Relaxed point defects in Mg4TeSe2S (P-4m2)

Each is one defect in a periodic cell, named by the atoms that it adds and removes. Nearby atoms may have rearranged, and its site needn't be the most stable one. Unless it was free, the lattice is the bulk crystal's, which may come from another functional.

Li in place of one Mg atom (LiMg47S12Se24Te12, charge -1), relaxed in r2SCAN+rVV10:
96
Lattice="-8.5189 0 11.7938 -4.2595 8.5189 -11.7938 -4.2595 -8.5189 -11.7938" pbc="T T T"
Mg -10.649 0.036 -18.982
S -8.517 -0.006 -17.691
Mg -8.516 -2.125 -16.424
Mg -8.515 2.13 -16.441
Se -10.647 -2.133 -14.981
Se -6.393 -2.134 -14.98
Se -10.64 2.13 -14.987
Se -6.389 2.131 -14.981
Mg -6.348 -4.26 -13.493
Mg -14.949 0.005 -13.498
Mg -10.654 0.002 -13.525
Mg -6.382 -0.005 -13.528
Mg -6.383 4.265 -13.526
Te -4.258 -8.429 -11.766
Te -8.521 -4.269 -11.791
Te -4.257 -4.347 -11.765
Te -12.776 0.009 -11.794
Te -8.516 -0.004 -11.795
Te -4.263 -0.007 -11.781
Te -8.516 4.264 -11.791
Te -4.261 4.271 -11.783
Mg -4.259 -2.2 -10.096
Mg -12.788 -2.116 -10.064
Mg -8.512 -2.142 -10.063
Mg -8.519 2.129 -10.063
Mg -4.26 2.132 -10.064
Mg -8.512 6.405 -10.063
Mg -4.26 6.463 -10.096
Mg -8.479 -6.39 -10.027
Li -4.258 -6.388 -9.98
Mg -12.818 2.131 -10.03
Se -6.392 -6.389 -8.596
Se -14.912 -2.128 -8.606
Se -10.65 -2.13 -8.609
Se -6.385 -2.132 -8.606
Se -14.901 2.13 -8.594
Se -10.644 2.13 -8.607
Se -6.39 2.13 -8.602
Se -6.386 6.393 -8.607
Mg -10.646 -4.262 -7.166
Mg -6.389 -4.294 -7.189
Mg -14.905 0.034 -7.189
Mg -10.654 0.001 -7.168
Mg -6.387 -0.008 -7.172
Mg -10.653 4.26 -7.168
Mg -6.388 4.27 -7.173
S -12.78 -4.259 -5.897
S -8.522 -4.251 -5.894
S -4.258 -4.253 -5.896
S -12.774 -0.009 -5.889
S -8.519 0 -5.898
S -4.261 0.003 -5.895
S -12.773 4.269 -5.89
S -8.519 4.261 -5.897
S -4.262 4.258 -5.894
S -8.522 8.512 -5.894
Mg -8.515 -6.389 -4.636
Mg -12.779 -2.132 -4.619
Mg -8.52 -2.131 -4.625
Mg -4.257 -2.133 -4.631
Mg -12.785 2.13 -4.64
Mg -8.525 2.13 -4.628
Mg -4.256 2.13 -4.62
Mg -8.52 6.392 -4.624
Se -10.639 -6.389 -3.192
Se -10.645 -2.13 -3.186
Se -6.387 -2.125 -3.187
Se -2.134 -2.125 -3.187
Se -10.655 2.13 -3.188
Se -6.396 2.13 -3.188
Se -2.132 2.131 -3.187
Se -10.645 6.392 -3.186
Mg -10.689 -4.262 -1.705
Mg -6.391 -4.26 -1.732
Mg -10.661 -0.004 -1.729
Mg -6.387 0 -1.724
Mg -2.087 0.002 -1.702
Mg -10.66 4.265 -1.731
Mg -6.383 4.26 -1.725
Te -8.515 -4.268 -0.005
Te -8.526 -0.002 0.002
Te -4.26 0.01 -0.001
Te -8.524 4.262 -0.002
Mg -8.528 -2.145 1.73
Mg -8.521 2.132 1.731
Se -10.652 -2.132 3.188
Se -6.391 -2.128 3.185
Se -10.651 2.131 3.191
Se -6.397 2.13 3.184
Mg -10.646 -4.293 4.606
Mg -10.65 -0.007 4.623
Mg -6.387 0.004 4.628
Mg -10.651 4.268 4.624
S -8.521 0.001 5.898
Mg -8.519 -2.127 7.175
Mg -8.516 2.131 7.177

Bi in place of one S atom (BiMg24S5Se12Te6, charge +1), relaxed in r2SCAN+rVV10:
48
Lattice="-8.5189 4.2595 0 -8.5189 -8.5189 0 4.2595 0 11.7938" pbc="T T T"
Te -8.426 0.022 0.024
Te -8.502 -4.3 0.145
Mg -4.281 -2.113 1.621
Mg -8.574 -6.507 1.729
Mg -12.798 -2.123 1.686
Mg -8.563 2.189 1.701
Mg -4.45 2.236 1.701
Mg -8.535 -2.101 1.751
Se -10.792 -6.321 3.055
Se -2.183 -2.115 3.113
Se -6.366 -2.003 3.108
Se -6.407 -6.356 3.157
Se -10.69 -2.1 3.155
Se -6.53 2.304 3.308
Mg -2.663 0.059 4.348
Mg -6.325 -4.147 4.473
Mg -10.615 -4.245 4.555
Mg -10.704 0.032 4.581
Mg -6.56 0.066 4.603
Mg -14.698 -4.08 4.712
S -8.445 -4.067 5.736
S -4.284 -4.259 5.849
S -8.621 -0.003 5.899
S -4.508 -0.046 5.901
S -12.642 -4.273 5.978
Bi -0.495 0.034 6.149
Mg -8.105 -5.952 7.132
Mg -4.237 2.052 7.112
Mg -4.14 -6.347 7.154
Mg -4.282 -2.174 7.166
Mg -8.461 -2.079 7.162
Mg -0.042 -2.437 7.509
Se -1.847 1.722 8.259
Se -10.57 -2.248 8.587
Se -6.376 -2.135 8.637
Se -6.189 -6.306 8.682
Se -6.286 2.093 8.662
Se -2.268 -2.377 8.756
Mg -10.563 -4.406 9.932
Mg 2.15 0.014 10.022
Mg -6.28 -4.198 10.149
Mg -2.058 -0.219 10.083
Mg -6.287 -0.034 10.106
Mg -2.171 -4.493 10.185
Te -12.698 -4.303 11.663
Te -8.529 -4.237 11.709
Te -8.471 -0.007 11.757
Te 0.05 0.079 11.782

Bi in place of one S atom (BiMg24S5Se12Te6, charge +3), loosely relaxed in r2SCAN+rVV10:
48
Lattice="-8.5189 4.2595 0 -8.5189 -8.5189 0 4.2595 0 11.7938" pbc="T T T"
Te -0.239 0.003 0.14
Te -12.884 -4.255 0.189
Te -8.554 -4.515 0.261
Te -4.366 0.228 0.412
Mg -10.938 -6.236 0.618
Mg -4.367 -2.234 1.595
Mg -12.674 -1.895 1.612
Mg -8.64 1.961 1.585
Mg -8.488 -2.241 1.836
Mg -8.349 -6.746 2.274
Se -10.792 -6.189 3.228
Se -6.309 -2.156 3.25
Se -10.653 -2.13 3.201
Se -6.091 -6.464 3.307
Se -2.109 -2.109 3.347
Se -6.686 2.106 3.318
Mg -13.352 -4.537 3.428
Mg -3.507 0.145 3.577
Bi -0.04 -0.555 4.56
Mg -6.26 -4.297 4.705
Mg -10.49 -4.131 4.825
Mg -10.763 -0.11 4.754
Mg -6.627 -0.089 4.79
S -12.697 -4.267 5.828
S -4.419 0.044 5.823
S -8.385 -4.236 5.988
S -8.687 -0.137 6.01
S -4.268 -4.287 6.082
Mg -4.262 2.168 7.092
Mg -4.375 -6.476 7.24
Mg -0.105 -2.269 7.18
Mg -4.243 -2.065 7.151
Mg -8.576 -2.158 7.346
Mg -8.537 -5.847 7.746
Se -6.442 2.227 8.508
Se -6.367 -2.076 8.612
Se -10.758 -2.237 8.691
Se -2.17 -2.067 8.675
Se -2.237 2.117 8.751
Se -6.411 -6.344 8.966
Mg -6.377 0.095 9.939
Mg -2.341 -4.298 10.013
Mg -10.818 -4.265 10.242
Mg -6.379 -3.982 10.246
Mg 1.871 -0.142 10.166
Mg -2.146 -0.004 10.213
Te -0.063 -4.171 11.579
Te -4.358 -0.198 11.792

Bi in place of one S atom (BiMg24S5Se12Te6, charge +2, atomic moments summing to 0.6 μB), relaxed in r2SCAN+rVV10:
48
Lattice="-8.5189 4.2595 0 -8.5189 -8.5189 0 4.2595 0 11.7938" pbc="T T T"
Te -12.733 -4.311 0.001
Te -4.215 0.05 0.027
Te -8.455 -4.296 0.171
Mg -4.285 -2.189 1.582
Mg -8.568 -6.509 1.748
Mg -12.787 -2.134 1.675
Mg -8.524 -2.081 1.735
Mg -8.512 2.148 1.708
Mg -4.35 2.16 1.788
Se -10.681 -2.169 3.135
Se -2.175 -2.221 3.065
Se -6.348 -2.027 3.093
Se -10.702 -6.461 3.239
Se -6.399 -6.363 3.151
Se -6.476 2.26 3.306
Mg -2.817 -0.164 4.33
Mg -6.325 -4.163 4.476
Mg -10.585 -4.258 4.597
Mg -14.556 -4.111 4.6
Mg -10.744 -0.046 4.551
Mg -6.564 0.025 4.582
S -8.423 -4.07 5.764
S -8.642 -0.034 5.838
S -4.293 -4.277 5.857
S -12.616 -4.263 5.999
S -4.562 -0.077 5.953
Bi -0.563 0.251 6.139
Mg -4.264 2.06 7.09
Mg -4.149 -6.345 7.176
Mg -4.328 -2.213 7.184
Mg -8.45 -2.073 7.159
Mg -8.078 -5.798 7.341
Mg -0.066 -2.562 7.478
Se -1.848 1.743 8.21
Se -10.558 -2.178 8.587
Se -6.361 2.171 8.586
Se -2.243 -2.281 8.695
Se -6.395 -2.138 8.665
Se -6.137 -6.289 8.771
Mg -10.569 -4.159 10.127
Mg -2.043 -0.164 10.095
Mg -6.299 0.018 10.052
Mg 2.125 0.026 10.06
Mg -2.173 -4.405 10.154
Mg -6.247 -4.164 10.214
Te -8.466 -0.051 11.706
Te -4.225 4.207 11.713
Te -4.184 0.028 11.767

N in place of one Se atom (Mg48NS12Se23Te12, charge -1), relaxed in r2SCAN+rVV10:
96
Lattice="-8.5189 0 11.7938 -4.2595 8.5189 -11.7938 -4.2595 -8.5189 -11.7938" pbc="T T T"
Mg -10.612 0.039 -18.97
S -8.458 0.053 -17.754
Mg -8.479 -2.068 -16.466
Mg -8.519 2.135 -16.433
Se -10.633 -2.095 -14.997
Se -6.374 -2.141 -14.967
Se -10.648 2.132 -14.969
Se -6.385 2.136 -14.973
Mg -6.322 -4.272 -13.483
Mg -14.909 -0.012 -13.479
Mg -10.699 0.02 -13.48
Mg -6.387 0.004 -13.527
Mg -6.386 4.265 -13.52
Te -8.505 -4.26 -11.8
Te -8.524 0.002 -11.792
Te -4.257 -0.011 -11.777
Te -8.523 4.261 -11.786
Te -4.253 4.279 -11.774
Te -12.806 0.096 -11.708
Mg -8.418 -6.388 -10.054
Mg -4.234 -2.167 -10.056
Mg -12.801 -2.093 -10.06
Mg -8.517 -2.131 -10.056
Mg -4.27 2.133 -10.053
Mg -8.61 2.13 -10.046
Mg -8.515 6.392 -10.049
Mg -4.222 6.432 -10.048
Mg -3.781 -6.388 -9.731
Mg -13.25 2.129 -9.736
Se -6.259 -6.386 -8.646
Se -10.652 -2.123 -8.604
Se -6.385 -2.133 -8.602
Se -14.899 -2.014 -8.566
N -14.903 2.13 -8.562
Se -10.772 2.129 -8.645
Se -6.428 2.134 -8.613
Se -6.379 6.4 -8.599
Mg -14.901 0.435 -7.44
Mg -10.638 -4.26 -7.177
Mg -6.356 -4.292 -7.176
Mg -10.675 0.034 -7.177
Mg -6.393 -0.001 -7.168
Mg -10.676 4.225 -7.18
Mg -6.39 4.268 -7.167
S -4.201 -4.305 -5.962
S -12.827 0.05 -5.964
S -12.829 4.213 -5.968
S -8.505 -8.51 -5.911
S -12.774 -4.252 -5.911
S -8.505 -4.268 -5.907
S -8.529 0.003 -5.899
S -4.253 -0.015 -5.902
S -8.53 4.26 -5.902
S -4.25 4.275 -5.901
Mg -4.222 -2.187 -4.667
Mg -12.804 -2.077 -4.686
Mg -8.517 -6.39 -4.619
Mg -8.52 -2.137 -4.63
Mg -12.78 2.133 -4.648
Mg -8.526 2.132 -4.627
Mg -4.236 2.129 -4.636
Mg -8.521 6.398 -4.632
Se -10.647 -6.393 -3.173
Se -6.374 -2.16 -3.197
Se -10.668 -2.13 -3.203
Se -2.114 -2.114 -3.171
Se -10.654 2.135 -3.178
Se -6.381 2.132 -3.198
Se -2.112 2.129 -3.18
Se -10.669 6.392 -3.206
Mg -6.372 4.279 -1.75
Mg -6.437 -4.276 -1.682
Mg -10.652 -4.25 -1.689
Mg -10.651 -0.007 -1.731
Mg -6.374 -0.015 -1.746
Mg -2.063 0.014 -1.684
Mg -10.648 4.273 -1.729
Te -8.511 -0.021 -0.001
Te -4.246 0 -0.003
Te -8.506 4.276 -0.002
Te -12.739 -8.418 0.097
Te -12.741 -4.358 0.094
Te -8.549 -4.359 0.084
Mg -8.551 -2.171 1.735
Mg -8.501 2.128 1.725
Se -10.649 -2.246 3.222
Se -6.396 -2.138 3.187
Se -10.64 2.13 3.191
Se -6.345 2.129 3.165
Mg -10.647 -4.691 4.351
Mg -10.648 -0.061 4.593
Mg -6.38 -0.004 4.614
Mg -10.642 4.318 4.596
S -8.518 -0.01 5.878
Mg -8.547 -2.181 7.107
Mg -8.509 2.126 7.156

Ag in place of one Mg atom (AgMg23S6Se12Te6, charge -1), loosely relaxed in r2SCAN+rVV10:
48
Lattice="-8.5189 4.2595 0 -8.5189 -8.5189 0 4.2595 0 11.7938" pbc="T T T"
Te -8.515 0.007 0.016
Mg -8.506 -2.177 1.7
Mg -12.773 -2.14 1.75
Mg -4.256 -2.127 1.722
Mg -4.257 2.141 1.75
Mg -8.525 2.191 1.699
Ag -8.515 -6.386 1.795
Se -10.62 -2.131 3.186
Se -6.381 -2.13 3.184
Se -2.131 -2.129 3.184
Se -6.411 2.13 3.186
Se -10.738 -6.39 3.257
Se -6.291 -6.39 3.256
Mg -10.653 -4.27 4.621
Mg -6.373 -4.272 4.619
Mg -14.892 -4.248 4.621
Mg -10.645 -0.002 4.613
Mg -6.391 0.002 4.613
Mg -2.138 0.012 4.619
S -12.774 -4.259 5.925
S -8.511 -4.249 5.892
S -4.24 -4.242 5.909
S -8.519 0.004 5.89
S -4.274 -0.014 5.905
S 0.002 -0.007 5.89
Mg -8.518 -6.389 7.135
Mg -4.264 -6.382 7.164
Mg -8.521 -2.128 7.156
Mg -4.259 -2.127 7.18
Mg 0.001 -2.125 7.154
Mg -4.253 2.124 7.157
Se -6.403 -6.381 8.587
Se -10.644 -2.12 8.591
Se -6.398 -2.118 8.599
Se -2.12 -2.115 8.6
Se -6.392 2.12 8.59
Se -2.121 2.123 8.587
Mg -10.667 -4.261 10.057
Mg -6.374 -4.254 10.068
Mg -2.145 -4.25 10.065
Mg -6.378 0.004 10.068
Mg -2.133 0.009 10.067
Mg 2.149 -0.001 10.053
Te -12.782 -4.25 11.748
Te -8.523 -4.258 11.783
Te -4.256 -4.255 11.754
Te -8.514 -0.005 11.791
Te 0.002 0.009 11.788

Ag in place of one Mg atom (AgMg23S6Se12Te6, charge +1, atomic moments summing to 1.3 μB), relaxed in r2SCAN+rVV10:
48
Lattice="-8.5189 4.2595 0 -8.5189 -8.5189 0 4.2595 0 11.7938" pbc="T T T"
Te -12.774 -4.257 0.022
Te -4.316 -4.257 0.01
Te -8.517 0.006 0.014
Te -4.201 0.001 0.008
Ag -8.516 -6.388 1.777
Mg -12.792 -2.113 1.776
Mg -8.52 -2.148 1.824
Mg -4.259 -2.127 1.756
Mg -4.235 2.115 1.776
Mg -8.514 2.159 1.825
Se -10.658 -2.13 3.204
Se -6.38 -2.132 3.199
Se -2.137 -2.126 3.195
Se -6.372 2.132 3.196
Se -10.682 -6.388 3.255
Se -6.346 -6.396 3.254
Mg -6.385 -4.261 4.648
Mg -10.647 0.006 4.637
Mg -6.386 0.003 4.635
Mg -14.904 -4.265 4.655
Mg -10.648 -4.261 4.654
Mg -2.131 -0.001 4.65
S -12.776 -4.267 5.913
S -8.514 -4.249 5.904
S -4.251 -4.242 5.9
S -8.516 0.013 5.887
S -4.267 -0.003 5.897
S 0.001 -0.017 5.902
Mg -8.526 -6.396 7.118
Mg -4.259 -6.383 7.119
Mg -8.509 -2.114 7.13
Mg -4.257 2.12 7.146
Mg -4.26 -2.119 7.152
Mg 0.001 -2.131 7.16
Se -6.392 -6.389 8.558
Se -10.646 -2.115 8.561
Se -6.393 -2.103 8.595
Se -2.136 -2.112 8.601
Se -6.381 2.119 8.6
Se -2.122 2.113 8.588
Mg -10.585 -4.252 9.941
Mg -6.45 -4.258 9.944
Mg -2.125 -4.256 9.977
Mg -6.421 0.007 10.047
Mg -2.092 0.003 10.043
Mg 2.126 0.007 9.973
Te -4.313 -4.296 11.772
Te -12.717 -4.216 11.766

Ag in place of one Mg atom (AgMg23S6Se12Te6, atomic moments summing to 0.6 μB), relaxed in r2SCAN+rVV10:
48
Lattice="-8.5189 4.2595 0 -8.5189 -8.5189 0 4.2595 0 11.7938" pbc="T T T"
Te -12.783 -4.259 0.001
Te -12.776 -0.007 0.005
Te -8.515 0.008 0.009
Te -4.255 0.009 0.001
Mg -4.255 -2.128 1.726
Ag -8.514 -6.389 1.771
Mg -8.506 -2.177 1.782
Mg -12.773 -2.137 1.755
Mg -4.255 2.136 1.754
Mg -8.523 2.188 1.783
Se -10.718 -6.391 3.242
Se -6.311 -6.392 3.242
Se -10.632 -2.135 3.196
Se -6.373 -2.135 3.192
Se -2.138 -2.124 3.191
Se -6.396 2.137 3.194
Mg -10.653 -4.273 4.636
Mg -6.373 -4.275 4.633
Mg -14.898 -4.247 4.639
Mg -10.641 0 4.625
Mg -6.387 0.003 4.624
Mg -2.14 0.013 4.636
S -12.775 -4.261 5.919
S -8.512 -4.251 5.891
S -4.241 -4.244 5.904
S -8.514 0.007 5.891
S -4.273 -0.007 5.908
S -0.003 -0.008 5.897
Mg -8.53 -6.387 7.131
Mg -4.261 -6.382 7.146
Mg -8.507 -2.126 7.146
Mg -4.258 -2.127 7.169
Mg 0.001 -2.127 7.159
Mg -4.259 2.127 7.155
Se -6.403 -6.38 8.569
Se -10.64 -2.121 8.574
Se -6.389 -2.121 8.608
Se -2.127 -2.118 8.608
Se -6.388 2.127 8.603
Se -2.13 2.128 8.597
Mg -6.433 -4.267 10.026
Mg -2.089 -4.265 10.026
Mg -10.608 -4.245 10.017
Mg 2.09 0.016 10.014
Mg -6.401 0.004 10.055
Mg -2.111 0.009 10.053
Te -4.261 -8.474 11.727
Te -4.261 -4.296 11.733

As in place of one Se atom (AsMg24S6Se11Te6, atomic moments summing to 0.5 μB), loosely relaxed in r2SCAN+rVV10:
48
Lattice="-8.5189 4.2595 0 -8.5189 -8.5189 0 4.2595 0 11.7938" pbc="T T T"
Te -8.501 0.005 0.015
Te -4.25 0.022 0.015
Mg -8.565 -6.388 1.717
Mg -12.709 -2.088 1.722
Mg -8.473 -2.141 1.736
Mg -4.237 -2.128 1.732
Mg -8.512 2.151 1.739
Mg -4.284 2.162 1.745
As -6.379 -6.42 3.053
Se -10.684 -6.385 3.189
Se -6.355 -2.172 3.203
Se -10.587 -2.125 3.188
Se -2.118 -2.125 3.188
Se -6.398 2.183 3.212
Mg -10.638 -4.255 4.622
Mg -10.625 0.002 4.621
Mg -6.378 0.005 4.623
Mg -2.132 0.007 4.625
Mg -6.361 -4.321 4.688
Mg -14.912 -4.19 4.717
S -12.745 -4.257 5.922
S -8.518 -4.26 5.907
S -4.217 -4.255 5.916
S -8.503 0.007 5.893
S -4.256 0.005 5.897
S -0.031 -0.004 5.93
Mg -8.532 -6.387 7.167
Mg -4.237 -6.387 7.17
Mg -8.512 -2.12 7.159
Mg -4.244 -2.119 7.168
Mg -0.005 -2.137 7.177
Mg -4.244 2.131 7.169
Se -6.388 -6.379 8.582
Se -10.632 -2.119 8.608
Se -6.381 -2.111 8.591
Se -2.128 -2.124 8.623
Se -6.381 2.141 8.595
Se -2.127 2.131 8.622
Mg -6.394 -4.246 10.026
Mg -6.356 0.016 10.047
Mg 2.119 0.013 10.038
Mg -2.128 -4.259 10.068
Mg -10.643 -4.246 10.053
Mg -2.115 0.005 10.073
Te -8.513 -4.246 11.783
Te -4.277 -4.245 11.771
Te -8.49 0.034 11.761
Te -4.266 4.25 11.764

As in place of one Se atom (AsMg48S12Se23Te12, charge -1), relaxed in r2SCAN+rVV10:
96
Lattice="-8.5189 0 11.7938 -4.2595 8.5189 -11.7938 -4.2595 -8.5189 -11.7938" pbc="T T T"
Mg -10.636 0.006 -18.95
S -8.538 -0.038 -17.656
Mg -8.494 2.128 -16.461
Mg -8.523 -2.142 -16.407
Se -10.651 -2.148 -14.97
Se -6.391 -2.139 -14.972
Se -10.625 2.128 -14.993
Se -6.384 2.128 -14.977
Mg -6.386 -4.261 -13.515
Mg -14.899 0.004 -13.49
Mg -10.644 -0.001 -13.532
Mg -6.377 -0.001 -13.525
Mg -6.379 4.256 -13.523
Te -4.265 -8.507 -11.791
Te -8.528 -4.262 -11.783
Te -4.266 -4.277 -11.792
Te -12.754 0.015 -11.795
Te -8.508 -0.002 -11.792
Te -4.255 -0.012 -11.778
Te -8.509 4.258 -11.789
Mg -12.796 -2.101 -10.053
Mg -8.517 -2.128 -10.051
Mg -8.512 2.127 -10.052
Mg -4.252 2.126 -10.059
Mg -8.517 6.386 -10.051
Mg -4.237 6.412 -10.05
Mg -8.524 -6.392 -10.047
Mg -4.181 -6.392 -9.976
Mg -4.237 -2.16 -10.05
Mg -12.85 2.129 -9.979
Se -6.416 -6.392 -8.6
Se -14.905 -2.16 -8.583
Se -10.651 -2.131 -8.601
Se -6.384 -2.133 -8.601
As -14.904 2.126 -8.552
Se -10.617 2.128 -8.599
Se -6.376 2.127 -8.597
Se -6.384 6.388 -8.601
Mg -10.648 -4.258 -7.159
Mg -6.377 -4.271 -7.157
Mg -14.905 0.044 -7.177
Mg -10.659 0.006 -7.157
Mg -6.388 -0.006 -7.16
Mg -10.658 4.25 -7.157
Mg -6.388 4.261 -7.16
S -12.774 -4.27 -5.881
S -8.52 -4.259 -5.888
S -4.278 -4.227 -5.863
S -12.755 -0.038 -5.858
S -8.515 -0.004 -5.888
S -4.26 0.007 -5.886
S -4.26 4.248 -5.885
S -12.755 4.293 -5.859
S -8.516 4.259 -5.887
S -8.52 8.514 -5.888
Mg -12.794 2.128 -4.665
Mg -8.509 -6.391 -4.617
Mg -12.769 -2.142 -4.605
Mg -8.52 -2.132 -4.616
Mg -4.263 -2.122 -4.614
Mg -8.531 2.127 -4.621
Mg -4.268 2.127 -4.615
Mg -8.52 6.387 -4.615
Se -10.637 -6.392 -3.175
Se -10.639 -2.142 -3.164
Se -6.392 -2.115 -3.176
Se -2.132 -2.127 -3.178
Se -10.662 2.127 -3.186
Se -6.4 2.127 -3.176
Se -2.135 2.128 -3.187
Se -10.639 6.398 -3.165
Mg -10.639 -4.268 -1.697
Mg -6.384 -4.262 -1.738
Mg -10.651 -0.001 -1.727
Mg -6.404 0 -1.714
Mg -2.125 -0.004 -1.723
Mg -10.651 4.256 -1.729
Mg -6.402 4.255 -1.715
Te -8.495 -4.277 -0.002
Te -8.53 -0.007 0.019
Te -4.267 -0.001 0.007
Te -12.772 4.264 0.014
Te -8.529 4.264 0.015
Mg -8.537 -2.162 1.742
Mg -8.525 2.13 1.737
Se -10.646 -2.105 3.211
Se -6.391 -2.131 3.193
Se -10.648 2.128 3.197
Se -6.401 2.128 3.197
Mg -10.646 -4.31 4.616
Mg -10.645 0.002 4.637
Mg -6.389 -0.005 4.636
Mg -10.646 4.253 4.637
S -8.515 0.006 5.913
Mg -8.51 -2.122 7.189
Mg -8.509 2.128 7.186

Cu in place of one Mg atom (CuMg23S6Se12Te6, charge -1), relaxed in r2SCAN+rVV10:
48
Lattice="-8.5189 4.2595 0 -8.5189 -8.5189 0 4.2595 0 11.7938" pbc="T T T"
Te -8.515 0.007 0.011
Te -8.517 -8.402 0.083
Te -8.521 -4.361 0.085
Mg -8.529 -2.18 1.704
Mg -4.254 -2.128 1.728
Mg -4.188 2.142 1.749
Mg -8.501 2.192 1.705
Cu -8.517 -6.38 1.76
Mg -12.844 -2.14 1.751
Se -10.56 -6.39 3.133
Se -6.473 -6.391 3.132
Se -10.663 -2.127 3.174
Se -6.392 -2.128 3.182
Se -2.118 -2.132 3.185
Se -6.366 2.129 3.176
Mg -10.631 -4.295 4.575
Mg -6.408 -4.302 4.577
Mg -14.919 -4.222 4.579
Mg -10.644 -0.007 4.615
Mg -6.387 0.005 4.612
Mg -2.105 0.043 4.58
S -12.775 -4.257 5.865
S -8.519 -4.252 5.899
S -4.266 -4.26 5.876
S -8.514 0 5.904
S -4.248 0.003 5.879
S 0.004 -0.002 5.907
Mg -4.259 -2.13 7.147
Mg -4.259 2.14 7.143
Mg -8.518 -6.382 7.167
Mg -4.259 -6.394 7.15
Mg -8.519 -2.137 7.18
Mg 0 -2.124 7.177
Se -6.384 -6.387 8.605
Se -10.657 -2.122 8.609
Se -6.376 -2.132 8.611
Se -2.141 -2.136 8.612
Se -6.379 2.139 8.61
Se -2.142 2.145 8.606
Mg -6.333 -4.265 10.107
Mg -2.189 -4.263 10.111
Mg -10.702 -4.248 10.108
Mg -6.381 0.002 10.065
Mg -2.133 0.008 10.058
Mg 2.191 0.01 10.105
Te -8.517 -4.256 11.781
Te -8.518 -0.003 11.789
Te 0.002 0.006 11.786

Cu in place of one Mg atom (CuMg23S6Se12Te6, charge +1, atomic moments summing to 1.3 μB), relaxed in r2SCAN+rVV10:
48
Lattice="-8.5189 4.2595 0 -8.5189 -8.5189 0 4.2595 0 11.7938" pbc="T T T"
Te -12.766 -4.258 0.02
Te -4.333 -4.254 0.005
Te -8.517 0.002 0.018
Te -8.437 -8.344 0.086
Te -8.591 -4.428 0.094
Cu -8.519 -6.386 1.783
Mg -8.55 -2.151 1.813
Mg -12.861 -2.111 1.769
Mg -4.258 -2.127 1.752
Mg -4.168 2.109 1.762
Mg -8.484 2.16 1.808
Se -10.521 -6.39 3.156
Se -6.513 -6.399 3.155
Se -10.702 -2.128 3.19
Se -6.397 -2.131 3.186
Se -2.118 -2.125 3.181
Se -6.328 2.133 3.175
Mg -14.929 -4.258 4.624
Mg -10.63 -4.272 4.619
Mg -6.422 -4.273 4.615
Mg -10.644 0.008 4.63
Mg -6.381 0.007 4.623
Mg -2.095 0.01 4.62
S -12.777 -4.269 5.861
S -4.275 -4.252 5.863
S -8.523 -4.249 5.916
S -8.51 0.014 5.891
S -4.242 0.011 5.867
S 0.004 -0.017 5.923
Mg -4.254 -6.391 7.099
Mg -8.505 -2.112 7.15
Mg -4.26 -2.118 7.126
Mg -4.26 2.128 7.141
Mg -8.529 -6.393 7.151
Mg 0 -2.136 7.191
Se -6.372 -6.394 8.568
Se -10.658 -2.113 8.568
Se -6.376 -2.111 8.608
Se -2.157 -2.13 8.616
Se -6.367 2.133 8.624
Se -2.138 2.13 8.613
Mg -6.418 -4.268 9.971
Mg -2.179 -4.269 10.021
Mg -10.609 -4.235 9.981
Mg 2.177 0.02 10.02
Mg -6.422 0.008 10.066
Mg -2.096 -0.001 10.056
Te 0.07 -0.004 11.793

Cu in place of one Mg atom (CuMg23S6Se12Te6, atomic moments summing to 0.7 μB), relaxed in r2SCAN+rVV10:
48
Lattice="-8.5189 4.2595 0 -8.5189 -8.5189 0 4.2595 0 11.7938" pbc="T T T"
Te -12.772 0.001 0.003
Te -8.511 0.009 0.025
Te -4.249 0.008 -0.001
Te -8.508 -8.343 0.061
Te -8.518 -4.42 0.062
Mg -12.829 -2.132 1.749
Mg -4.248 -2.125 1.732
Mg -4.192 2.138 1.746
Cu -8.52 -6.381 1.776
Mg -8.523 -2.184 1.767
Mg -8.493 2.201 1.77
Se -10.557 -6.389 3.138
Se -6.468 -6.391 3.134
Se -10.664 -2.133 3.18
Se -6.382 -2.133 3.185
Se -2.115 -2.119 3.188
Se -6.353 2.143 3.182
Mg -10.627 -4.285 4.599
Mg -6.398 -4.293 4.598
Mg -14.918 -4.226 4.608
Mg -10.629 -0.001 4.62
Mg -6.378 0.009 4.616
Mg -2.104 0.034 4.608
S -12.77 -4.257 5.866
S -8.512 -4.252 5.899
S -4.255 -4.258 5.867
S -8.5 0.009 5.902
S -4.245 0.011 5.884
S 0.003 -0.001 5.917
Mg -4.247 -6.389 7.133
Mg -4.25 -2.129 7.141
Mg -4.259 2.144 7.148
Mg -8.529 -6.38 7.166
Mg -8.492 -2.129 7.166
Mg 0.007 -2.125 7.188
Se -6.38 -6.383 8.58
Se -10.64 -2.119 8.583
Se -6.36 -2.132 8.621
Se -2.141 -2.135 8.623
Se -6.369 2.147 8.627
Se -2.145 2.151 8.621
Mg -6.379 -4.279 10.062
Mg -2.128 -4.278 10.071
Mg -10.64 -4.225 10.065
Mg -6.383 0.005 10.063
Mg -2.12 0.008 10.058
Mg 2.143 0.034 10.067
Te -8.509 -4.255 11.79
